Relaxed structures from a DFT study of these cases:
- HfCl4 adsorbed on β-Si3N4(0001) with 6.0 Si-H and 6.0 NH per nm²
- the reaction Si-H* + HfCl4 → Si-Cl* + HfHCl3 on β-Si3N4(0001) with 6.0 Si-H and 6.0 NH per nm²
- the reaction N-H* + HfCl4 → N-HfCl3* + HCl on β-Si3N4(0001) with 6.0 Si-H and 6.0 NH per nm²
- the reaction Si-H* + HfCl4 → Si-HfCl3* + HCl on β-Si3N4(0001) with 6.0 Si-H and 6.0 NH per nm²

They can include metastable forms and reference structures, such as a clean host or a free molecule. Learned potentials proposed many of the starting structures, and made any amorphous part.

A slab (ClH35N60Si45), relaxed in r2SCAN+rVV10 with the first 60 atoms held:
141
Lattice="13.1581 0 0 -6.5791 11.3953 0 0 0 27.5" pbc="T T F"
H 10.907 0.976 6
H 6.859 1.361 6
H 1.971 1.461 6
H 4.328 4.775 6
H 0.28 5.159 6
H 8.55 5.26 6
H -2.251 8.573 6
H 6.859 8.958 6
H 1.971 9.058 6
H 4.546 1.866 6.36
H -0.657 2.727 6.36
H 9.268 3.005 6.359
H -2.033 5.664 6.36
H 5.922 6.525 6.36
H 2.69 6.803 6.359
H 4.546 9.463 6.36
H -0.657 10.323 6.36
H -3.89 10.602 6.359
N 8.772 0 7.197
Si 10.487 0.212 7.197
Si 7.731 1.378 7.197
Si 1.52 2.207 7.197
N -0.203 2.392 7.197
N 4.609 2.426 7.197
N 8.752 2.779 7.197
N 2.193 3.798 7.197
Si 3.908 4.011 7.197
Si 1.152 5.177 7.197
Si 8.099 6.006 7.197
N -1.97 6.225 7.197
N 6.376 6.19 7.197
N 2.173 6.577 7.197
N -4.386 7.597 7.197
Si -2.672 7.809 7.197
Si 7.731 8.975 7.197
Si 1.52 9.804 7.197
N -0.203 9.989 7.197
N 4.609 10.023 7.197
N -4.406 10.375 7.197
N 4.386 0 8.649
N 10.985 1.02 8.649
N 1.97 1.372 8.649
N 6.782 1.406 8.649
Si 5.059 1.591 8.649
Si -1.152 2.42 8.649
Si 9.251 3.586 8.649
N -2.193 3.798 8.649
N 4.406 4.818 8.649
N 0.203 5.205 8.649
N 8.549 5.171 8.649
Si -1.52 5.39 8.649
Si 5.427 6.218 8.649
Si 2.672 7.384 8.649
N 4.386 7.597 8.649
N -2.173 8.617 8.649
N 1.97 8.969 8.649
N 6.782 9.003 8.649
Si 5.059 9.188 8.649
Si -1.152 10.017 8.649
Si -3.908 11.183 8.649
N 8.772 0.001 10.111
Si 10.487 0.202 10.093
Si 7.74 1.386 10.093
Si 1.51 2.212 10.092
N -0.217 2.395 10.103
N 4.616 2.414 10.104
N 8.761 2.792 10.104
N 2.19 3.802 10.113
Si 3.909 4 10.094
Si 1.155 5.185 10.102
Si 8.089 6.009 10.094
N -1.953 6.214 10.104
N 6.362 6.193 10.102
N 2.175 6.591 10.106
N -4.385 7.595 10.111
Si -2.669 7.8 10.094
Si 7.74 8.981 10.094
Si 1.509 9.81 10.093
N -0.218 9.988 10.103
N 4.614 10.01 10.102
N -4.397 10.386 10.102
N 10.962 1.021 11.531
N 1.988 1.388 11.526
N 6.795 1.385 11.533
N 4.389 4.821 11.531
N 8.559 5.188 11.533
N -2.204 8.629 11.529
N 1.984 8.99 11.533
N 6.791 8.987 11.531
Si 5.081 1.588 11.566
Si -1.159 2.402 11.568
Si 9.243 3.602 11.569
N 0.214 5.192 11.571
Si -1.514 5.391 11.574
Si 5.422 6.206 11.566
Si 2.67 7.409 11.561
Si 5.077 9.191 11.566
Si -1.16 10.003 11.567
Si -3.913 11.196 11.565
N 4.388 0.001 11.68
N -2.19 3.797 11.678
N 4.39 7.599 11.676
N -0.14 2.352 12.947
N -2.024 6.295 12.93
Si 10.476 0.256 13.008
Si 7.703 1.349 13.008
Si 1.564 2.189 12.999
N 4.618 2.488 12.953
N 8.7 2.743 12.953
Si 3.916 4.047 13.004
Si 1.178 5.147 13
Si 8.142 6 13.008
N 6.434 6.16 12.951
N 2.138 6.547 12.953
Si -2.699 7.863 13
Si 7.692 8.956 13.009
Si 1.562 9.795 13.008
N -0.144 9.957 12.951
N 4.603 10.089 12.95
N -4.464 10.346 12.952
N 2.21 3.791 13.127
N 8.773 0.001 13.156
N 8.758 7.608 13.157
H 4.581 1.939 13.801
H -0.579 2.706 13.787
H 9.199 2.985 13.799
H -2.011 5.769 13.793
H 5.978 6.474 13.798
H 2.63 6.792 13.802
H 4.57 9.54 13.798
H -0.606 10.245 13.803
H -3.973 10.593 13.801
H 10.948 1.041 14.169
H 2.021 1.405 14.167
H 6.788 1.363 14.171
H 4.37 4.832 14.172
H 8.584 5.202 14.172
H -2.216 8.638 14.165
H 2.006 8.993 14.17
H 6.774 8.977 14.17
Cl 0.136 5.154 14.813

A slab (Cl3H35HfN60Si45), relaxed in r2SCAN+rVV10 with the first 60 atoms held:
144
Lattice="13.1581 0 0 -6.5791 11.3953 0 0 0 27.5" pbc="T T F"
H 10.907 0.976 6
H 6.859 1.361 6
H 1.971 1.461 6
H 4.328 4.775 6
H 0.28 5.159 6
H 8.55 5.26 6
H -2.251 8.573 6
H 6.859 8.958 6
H 1.971 9.058 6
H 4.546 1.866 6.36
H -0.657 2.727 6.36
H 9.268 3.005 6.359
H -2.033 5.664 6.36
H 5.922 6.525 6.36
H 2.69 6.803 6.359
H 4.546 9.463 6.36
H -0.657 10.323 6.36
H -3.89 10.602 6.359
N 8.772 0 7.197
Si 10.487 0.212 7.197
Si 7.731 1.378 7.197
Si 1.52 2.207 7.197
N -0.203 2.392 7.197
N 4.609 2.426 7.197
N 8.752 2.779 7.197
N 2.193 3.798 7.197
Si 3.908 4.011 7.197
Si 1.152 5.177 7.197
Si 8.099 6.006 7.197
N -1.97 6.225 7.197
N 6.376 6.19 7.197
N 2.173 6.577 7.197
N -4.386 7.597 7.197
Si -2.672 7.809 7.197
Si 7.731 8.975 7.197
Si 1.52 9.804 7.197
N -0.203 9.989 7.197
N 4.609 10.023 7.197
N -4.406 10.375 7.197
N 4.386 0 8.649
N 10.985 1.02 8.649
N 1.97 1.372 8.649
N 6.782 1.406 8.649
Si 5.059 1.591 8.649
Si -1.152 2.42 8.649
Si 9.251 3.586 8.649
N -2.193 3.798 8.649
N 4.406 4.818 8.649
N 0.203 5.205 8.649
N 8.549 5.171 8.649
Si -1.52 5.39 8.649
Si 5.427 6.218 8.649
Si 2.672 7.384 8.649
N 4.386 7.597 8.649
N -2.173 8.617 8.649
N 1.97 8.969 8.649
N 6.782 9.003 8.649
Si 5.059 9.188 8.649
Si -1.152 10.017 8.649
Si -3.908 11.183 8.649
N 8.77 0.001 10.117
Si 10.489 0.201 10.096
Si 7.737 1.386 10.085
Si 1.511 2.211 10.094
N -0.218 2.389 10.105
N 4.616 2.411 10.119
N 8.758 2.79 10.104
N 2.194 3.798 10.101
Si 3.909 3.998 10.086
Si 1.16 5.183 10.092
Si 8.092 6.012 10.093
N -1.963 6.211 10.103
N 6.364 6.193 10.101
N 2.184 6.587 10.103
N -4.384 7.598 10.108
Si -2.668 7.8 10.096
Si 7.741 8.982 10.095
Si 1.509 9.805 10.096
N -0.217 9.991 10.102
N 4.617 10.01 10.105
N -4.398 10.388 10.103
N 10.959 1.021 11.537
N 1.999 1.392 11.53
N 6.784 1.385 11.527
N 4.39 4.827 11.517
N 0.211 5.178 11.528
N 8.563 5.19 11.53
N -2.194 8.62 11.532
N 1.992 8.984 11.532
N 6.797 8.984 11.535
Si 5.065 1.594 11.601
Si -1.163 2.405 11.569
Si 9.24 3.606 11.567
Si -1.503 5.388 11.568
Si 5.429 6.208 11.569
Si 2.671 7.395 11.568
Si 5.083 9.186 11.569
Si -1.159 10.002 11.569
Si -3.913 11.192 11.571
N 4.387 0.002 11.68
N 10.961 3.796 11.681
N 4.393 7.596 11.681
Si 7.74 1.324 12.948
N 2.129 6.526 12.947
N -0.137 9.964 12.944
Si 10.493 0.248 13.015
Si 1.555 2.181 13.005
N -0.147 2.358 12.95
N 8.68 2.741 12.95
Si 3.89 4.046 12.966
Si 1.128 5.133 12.997
Si 8.15 5.995 13.01
N 6.44 6.146 12.956
N -1.969 6.289 12.951
Si -2.677 7.851 13.011
Si 7.708 8.947 13.011
Si 1.56 9.778 13.009
N 4.614 10.084 12.955
N -4.453 10.34 12.957
N 4.658 2.481 13.054
N 2.201 3.781 13.105
N -4.382 7.597 13.151
N 2.204 11.384 13.162
H -0.606 2.632 13.81
H 9.129 3.004 13.819
H -2.001 5.742 13.802
H 5.987 6.457 13.806
H 2.594 6.787 13.807
H 4.598 9.539 13.807
H -0.604 10.232 13.804
H -3.925 10.56 13.795
H 6.791 1.269 14.113
H 4.387 4.8 14.146
H 10.952 1.035 14.178
H 1.997 1.38 14.161
H 0.229 5.133 14.17
H 8.616 5.192 14.158
H -2.203 8.631 14.17
H 2.009 8.984 14.172
H 6.787 8.954 14.169
Hf 5.091 2.167 15.013
Cl -1.665 11.304 15.657
Cl 6.876 3.398 15.911
Cl 3.335 3.003 16.311

A slab (H36N60Si45), relaxed in r2SCAN+rVV10 with the first 60 atoms held:
141
Lattice="13.1581 0 0 -6.5791 11.3953 0 0 0 27.5" pbc="T T F"
H 10.907 0.976 6
H 6.859 1.361 6
H 1.971 1.461 6
H 4.328 4.775 6
H 0.28 5.159 6
H 8.55 5.26 6
H -2.251 8.573 6
H 6.859 8.958 6
H 1.971 9.058 6
H 4.546 1.866 6.36
H -0.657 2.727 6.36
H 9.269 3.005 6.359
H -2.033 5.664 6.36
H 5.922 6.525 6.36
H 2.689 6.803 6.359
H 4.546 9.463 6.36
H -0.657 10.323 6.36
H -3.89 10.602 6.359
N 8.772 0 7.197
Si 10.487 0.212 7.197
Si 7.731 1.379 7.197
Si 1.52 2.207 7.197
N -0.203 2.392 7.197
N 4.609 2.426 7.197
N 8.752 2.779 7.197
N 2.193 3.798 7.197
Si 3.908 4.011 7.197
Si 1.152 5.177 7.197
Si 8.099 6.006 7.197
N -1.97 6.225 7.197
N 6.376 6.191 7.197
N 2.173 6.577 7.197
N -4.386 7.597 7.197
Si -2.672 7.809 7.197
Si 7.731 8.975 7.197
Si 1.52 9.804 7.197
N -0.203 9.989 7.197
N 4.609 10.023 7.197
N -4.406 10.375 7.197
N 4.386 0 8.649
N 10.985 1.02 8.649
N 1.97 1.372 8.649
N 6.783 1.406 8.649
Si 5.059 1.591 8.649
Si -1.152 2.42 8.649
Si 9.251 3.586 8.649
N -2.193 3.799 8.649
N 4.406 4.818 8.649
N 0.203 5.205 8.649
N 8.549 5.171 8.649
Si -1.52 5.389 8.649
Si 5.427 6.218 8.649
Si 2.672 7.384 8.649
N 4.386 7.597 8.649
N -2.173 8.617 8.649
N 1.97 8.969 8.649
N 6.782 9.003 8.649
Si 5.059 9.188 8.649
Si -1.152 10.017 8.649
Si -3.908 11.183 8.649
N 8.772 0 10.11
Si 10.488 0.202 10.094
Si 7.739 1.385 10.094
Si 1.51 2.211 10.094
N -0.218 2.393 10.104
N 4.617 2.413 10.103
N 8.759 2.791 10.103
N 2.193 3.799 10.111
Si 3.909 4 10.094
Si 1.16 5.184 10.094
Si 8.088 6.01 10.094
N -1.962 6.212 10.103
N 6.361 6.191 10.103
N 2.181 6.59 10.103
N -4.386 7.597 10.112
Si -2.67 7.798 10.094
Si 7.739 8.982 10.094
Si 1.509 9.808 10.094
N -0.218 9.989 10.103
N 4.616 10.01 10.103
N -4.398 10.388 10.103
N 10.962 1.022 11.533
N 1.983 1.39 11.533
N 6.792 1.386 11.533
N 4.384 4.821 11.533
N 0.212 5.183 11.533
N 8.561 5.189 11.533
N -2.195 8.618 11.533
N 1.982 8.987 11.533
N 6.792 8.984 11.533
Si 5.077 1.591 11.568
Si -1.161 2.406 11.568
Si 9.242 3.601 11.568
Si -1.503 5.389 11.568
Si 5.418 6.204 11.568
Si 2.663 7.399 11.568
Si 5.076 9.187 11.568
Si -1.161 10.002 11.568
Si -3.915 11.198 11.568
N 4.386 0 11.683
N -2.194 3.798 11.682
N 4.386 7.597 11.683
Si 10.474 0.254 13.006
Si 7.7 1.348 13.007
Si 1.561 2.197 13.007
N -0.144 2.363 12.952
N 4.605 2.492 12.952
N 8.697 2.742 12.952
Si 3.896 4.052 13.006
Si 1.121 5.145 13.007
Si 8.14 5.995 13.007
N 6.434 6.162 12.952
N -1.974 6.29 12.952
N 2.118 6.54 12.952
Si -2.683 7.85 13.007
Si 7.701 8.945 13.007
Si 1.561 9.793 13.007
N -0.144 9.96 12.952
N 4.604 10.089 12.952
N -4.46 10.339 12.952
N 8.772 0 13.159
N 2.193 3.798 13.156
N -4.386 7.597 13.158
H 4.56 1.938 13.797
H -0.608 2.649 13.803
H 9.2 2.98 13.797
H -2.018 5.736 13.797
H 5.978 6.482 13.796
H 2.62 6.777 13.797
H 4.554 9.533 13.796
H -0.6 10.281 13.796
H -3.954 10.573 13.796
H 10.946 1.04 14.169
H 2.004 1.396 14.171
H 6.785 1.362 14.17
H 4.365 4.838 14.169
H 0.206 5.158 14.17
H 8.586 5.195 14.169
H -2.213 8.636 14.169
H 2.007 8.993 14.17
H 6.785 8.959 14.169

A slab (Cl3H35HfN60Si45), relaxed in r2SCAN+rVV10 with the first 60 atoms held:
144
Lattice="13.1581 0 0 -6.5791 11.3953 0 0 0 27.5" pbc="T T F"
H 10.907 0.976 6
H 6.859 1.361 6
H 1.971 1.461 6
H 4.328 4.775 6
H 0.28 5.159 6
H 8.55 5.26 6
H -2.251 8.573 6
H 6.859 8.958 6
H 1.971 9.058 6
H 4.546 1.866 6.36
H -0.657 2.727 6.36
H 9.269 3.005 6.359
H -2.033 5.664 6.36
H 5.922 6.525 6.36
H 2.689 6.803 6.359
H 4.546 9.463 6.36
H -0.657 10.323 6.36
H -3.89 10.602 6.359
N 8.772 0 7.197
Si 10.487 0.212 7.197
Si 7.731 1.379 7.197
Si 1.52 2.207 7.197
N -0.203 2.392 7.197
N 4.609 2.426 7.197
N 8.752 2.779 7.197
N 2.193 3.798 7.197
Si 3.908 4.011 7.197
Si 1.152 5.177 7.197
Si 8.099 6.006 7.197
N -1.97 6.225 7.197
N 6.376 6.191 7.197
N 2.173 6.577 7.197
N -4.386 7.597 7.197
Si -2.672 7.809 7.197
Si 7.731 8.975 7.197
Si 1.52 9.804 7.197
N -0.203 9.989 7.197
N 4.609 10.023 7.197
N -4.406 10.375 7.197
N 4.386 0 8.649
N 10.985 1.02 8.649
N 1.97 1.372 8.649
N 6.783 1.406 8.649
Si 5.059 1.591 8.649
Si -1.152 2.42 8.649
Si 9.251 3.586 8.649
N -2.193 3.799 8.649
N 4.406 4.818 8.649
N 0.203 5.205 8.649
N 8.549 5.171 8.649
Si -1.52 5.389 8.649
Si 5.427 6.218 8.649
Si 2.672 7.384 8.649
N 4.386 7.597 8.649
N -2.173 8.617 8.649
N 1.97 8.969 8.649
N 6.782 9.003 8.649
Si 5.059 9.188 8.649
Si -1.152 10.017 8.649
Si -3.908 11.183 8.649
N 8.786 0.005 10.126
Si 10.505 0.208 10.106
Si 7.742 1.385 10.096
Si 1.507 2.214 10.079
N -0.221 2.401 10.122
N 4.616 2.413 10.104
N 8.767 2.789 10.104
N 2.193 3.795 10.107
Si 3.908 3.999 10.093
Si 1.161 5.182 10.087
Si 8.084 6.005 10.096
N -1.973 6.213 10.095
N 6.355 6.189 10.107
N 2.177 6.588 10.103
N 8.767 7.592 10.111
Si -2.676 7.799 10.091
Si 7.734 8.974 10.094
Si 1.516 9.809 10.098
N -0.213 9.994 10.102
N 4.618 10.012 10.106
N -4.397 10.375 10.095
N 1.983 1.367 11.492
N 6.791 1.385 11.533
N 4.366 4.823 11.534
N 0.192 5.153 11.495
N 8.552 5.183 11.535
N -2.195 8.618 11.528
N 1.979 8.985 11.537
N 6.782 8.975 11.53
N 11.007 1.02 11.566
Si 5.077 1.588 11.567
Si -1.158 2.436 11.594
Si 9.233 3.598 11.575
Si -1.511 5.397 11.558
Si 5.403 6.205 11.568
Si 2.64 7.385 11.581
Si 5.066 9.175 11.569
Si -1.158 9.999 11.567
Si -3.908 11.175 11.555
N -2.198 3.806 11.691
N 4.366 7.591 11.683
N -2.192 11.392 11.677
N 4.598 2.493 12.947
N -1.983 6.289 12.949
N -4.47 10.331 12.94
Si 10.456 0.232 13.017
Si 7.696 1.348 13.011
Si 1.645 2.16 12.969
N 8.706 2.728 12.952
Si 3.886 4.056 13.009
Si 1.019 5.139 13.034
Si 8.119 5.99 13.01
N 6.415 6.164 12.95
N 2.06 6.522 12.95
Si -2.69 7.853 13.004
Si 7.692 8.934 13.006
Si 1.55 9.783 13.014
N -0.152 9.956 12.955
N 4.601 10.077 12.957
N -0.139 2.374 13.108
N 2.174 3.776 13.143
N 8.765 7.589 13.149
N 2.183 11.388 13.159
H -0.474 1.535 13.594
H -2.225 5.693 13.734
H 4.604 1.96 13.807
H 9.216 2.967 13.795
H 5.954 6.443 13.806
H 2.438 6.836 13.835
H 4.539 9.515 13.797
H -0.617 10.237 13.808
H -3.968 10.564 13.787
H 2.119 1.302 14.053
H 10.949 1.001 14.185
H 6.776 1.361 14.169
H 4.334 4.833 14.181
H 8.544 5.189 14.169
H -2.229 8.653 14.158
H 2.001 8.985 14.175
H 6.781 8.964 14.17
Hf -0.133 3.879 15.055
Cl 10.721 3.924 15.468
Cl 0.744 2.027 16.229
Cl 0.671 5.622 16.382
